Relaxed crystal structures

Li2CuAs (F-43m), relaxed in r2SCAN:
{"group": "F-43m", "cell": {"a": 5.935}, "sites": [["As", "4a", 0, 0, 0], ["Cu", "4c", 0.25, 0.25, 0.25], ["Li", "4b", 0.5, 0.5, 0.5], ["Li", "4d", 0.75, 0.75, 0.75]]}

NaAsTe2 (R-3m), relaxed in r2SCAN:
{"group": "R-3m", "cell": {"a": 4.199, "c": 22.567}, "sites": [["Na", "3a", 0, 0, 0], ["As", "3b", 0, 0, 0.5], ["Te", "6c", 0, 0, 0.2384]]}

TlAsTe2 (R-3m), relaxed in r2SCAN:
{"group": "R-3m", "cell": {"a": 4.264, "c": 23.651}, "sites": [["Tl", "3a", 0, 0, 0], ["As", "3b", 0, 0, 0.5], ["Te", "6c", 0, 0, 0.2335]]}

TlAsTe2 (P2/c), relaxed in r2SCAN:
{"group": "P2/c", "cell": {"a": 8.171, "b": 4.441, "c": 7.435, "beta": 108.47}, "sites": [["Tl", "2e", 0, 0.2492, 0.25], ["As", "2f", 0.5, 0.8236, 0.25], ["Te", "4g", 0.2942, 0.226, 0.0097]]}

Sr2AuAs (Fm-3m), relaxed in r2SCAN:
{"group": "Fm-3m", "cell": {"a": 7.608}, "sites": [["Sr", "8c", 0.25, 0.25, 0.25], ["Au", "4a", 0, 0, 0], ["As", "4b", 0.5, 0.5, 0.5]]}

TlAsTe2 (P21), relaxed in r2SCAN:
{"group": "P2_1", "cell": {"a": 9.011, "b": 4.669, "c": 6.758, "beta": 109}, "sites": [["Tl", "2a", 0.677, 0.25, 0.3417], ["As", "2a", 0.17, 0.3455, 0.1876], ["Te", "2a", 0.9471, 0.7163, 0.2141], ["Te", "2a", 0.3953, 0.6905, 0.1742]]}

TlAsTe2 (Cc), relaxed in r2SCAN:
{"group": "Cc", "cell": {"a": 7.99, "b": 11.065, "c": 7.3, "beta": 118.94}, "sites": [["Tl", "4a", 0, 0.6646, 0.25], ["As", "4a", -0.0901, 0.0419, 0.2823], ["Te", "4a", 0.1693, 0.9541, 0.1952], ["Te", "4a", 0.6951, 0.8598, 0.2634]]}
